Relaxed structures: P-1 In4Sn3O12(001) on Pnma SrCaSi(001)

2 cells of In4Sn3O12(001) on 2 of SrCaSi(001), with [110] along [100]; the film is strained by +3.7% and +0.0% in the plane and −2.1% along its normal. The learned potential PET-MAD placed the film on the substrate, for up to three pairs of terminations. DFT then relaxed up to 6 Å on each side of the interface, with the rest of the substrate held and the rest of the film rigid, and the same atoms of each slab alone.

The strained slab of P-1 In4Sn3O12(001) alone (32 In, 96 O and 24 Sn atoms), relaxed in r2SCAN+rVV10:
152
Lattice="0 8.0662 0 -9.8219 0 0 0 0 36" pbc="T T F"
O -4.798 2.587 6.547
O -9.709 6.62 6.547
O -8.361 1.267 6.778
O -3.45 5.3 6.777
Sn -6.545 2.03 7.116
Sn -1.635 6.064 7.116
O -7.713 3.809 7.271
O -2.802 7.843 7.271
In -9.566 2.798 7.625
In -4.655 6.831 7.625
O -6.252 0.045 7.871
O -1.341 4.078 7.87
In -3.853 3.633 8.117
In -8.764 7.665 8.118
O -0.467 1.148 8.733
O -5.378 5.182 8.733
O -6.199 2.547 9.062
O -1.288 6.58 9.062
Sn -2.289 0.311 9.179
Sn -7.2 4.344 9.179
O -3.34 2.007 9.38
O -8.251 6.039 9.38
O -9.034 3.362 9.732
O -4.123 7.394 9.732
In -5.887 0.691 10
In -0.976 4.724 10
O -8.069 0.515 10.146
O -3.158 4.548 10.146
Sn -9.537 1.693 10.966
Sn -4.626 5.726 10.966
O -1.565 0.634 11.051
O -6.476 4.667 11.052
In -3.196 2.645 11.455
In -8.107 6.678 11.455
O -1.104 3.199 11.641
O -6.015 7.231 11.642
O -5.187 1.734 11.667
O -0.276 5.768 11.667
O -9.26 0.201 12.514
O -8.461 2.789 12.534
O -4.349 4.234 12.514
O -3.55 6.822 12.534
In -6.373 3.315 12.692
In -1.462 7.348 12.692
Sn -4.926 0.238 13.207
O -3.131 1.41 13.206
Sn -0.014 4.271 13.207
O -8.042 5.443 13.206
O -6.431 1.409 13.954
O -1.52 5.443 13.954
In -8.697 1.192 14.244
In -3.786 5.225 14.244
O -0.526 2.698 14.497
O -5.437 6.731 14.497
O -1.205 0.035 14.706
O -6.116 4.069 14.706
Sn -2.317 1.725 15.067
Sn -7.228 5.758 15.067
O -4.161 0.863 15.526
O -3.312 3.485 15.487
O -9.072 4.896 15.526
O -8.223 7.518 15.487
In -5.815 2.285 15.846
In -0.904 6.318 15.846
O -8.061 2.013 16.133
O -3.15 6.046 16.133
In -9.577 3.307 16.851
In -4.666 7.34 16.851
O -1.54 2.019 16.957
O -6.451 6.052 16.957
Sn -8.098 0.269 17.392
Sn -3.187 4.302 17.392
O -6.098 0.788 17.532
O -5.178 3.456 17.496
O -1.187 4.821 17.532
O -0.267 7.489 17.496
O -3.405 0.305 18.463
O -9.237 1.671 18.5
O -8.316 4.338 18.463
O -4.326 5.704 18.5
Sn -1.404 0.825 18.603
Sn -6.315 4.858 18.603
O -3.059 3.112 19.039
O -7.97 7.146 19.039
In -4.838 1.817 19.139
In -9.749 5.851 19.139
O -6.352 3.113 19.86
O -1.441 7.146 19.86
In -8.598 2.844 20.148
In -3.687 6.877 20.148
O -5.342 0.234 20.474
O -1.281 1.645 20.505
O -0.431 4.267 20.474
O -6.192 5.678 20.505
Sn -2.277 3.403 20.928
Sn -7.188 7.436 20.928
O -8.305 1.058 21.287
O -3.394 5.091 21.287
O -4.066 2.434 21.502
O -8.977 6.467 21.502
In -5.715 3.939 21.746
In -0.804 7.972 21.746
O -7.985 3.717 22.041
O -3.074 7.75 22.041
Sn -4.579 0.858 22.784
O -1.465 3.72 22.79
Sn -9.49 4.891 22.784
O -6.376 7.753 22.79
In -8.04 1.812 23.302
In -3.129 5.845 23.302
O -0.245 0.894 23.478
O -5.954 2.341 23.46
O -5.156 4.927 23.478
O -1.043 6.374 23.46
O -9.208 3.393 24.344
O -4.297 7.426 24.344
O -3.498 1.949 24.364
O -8.409 5.982 24.364
In -1.395 2.491 24.55
In -6.306 6.524 24.55
O -7.94 0.473 24.951
Sn -4.883 3.443 25.029
O -3.029 4.506 24.951
Sn -9.794 7.476 25.029
O -1.435 0.599 25.853
O -6.346 4.632 25.853
In -3.615 0.421 26.005
In -8.526 4.454 26.005
O -5.377 1.782 26.273
O -0.467 5.815 26.273
O -1.255 3.138 26.62
O -6.166 7.171 26.62
Sn -7.215 0.806 26.824
Sn -2.304 4.839 26.824
O -8.228 2.598 26.949
O -3.317 6.631 26.949
O -4.129 4.01 27.279
O -9.04 8.043 27.279
In -0.735 1.522 27.895
In -5.646 5.555 27.895
O -3.246 1.072 28.139
O -8.156 5.105 28.139
In -4.842 2.358 28.385
In -9.753 6.391 28.385
O -6.694 1.341 28.737
O -1.783 5.374 28.737
Sn -7.871 3.119 28.897
Sn -2.96 7.152 28.897
O -6.05 3.88 29.235
O -1.139 7.913 29.235
O -9.622 2.561 29.468
O -4.711 6.594 29.468
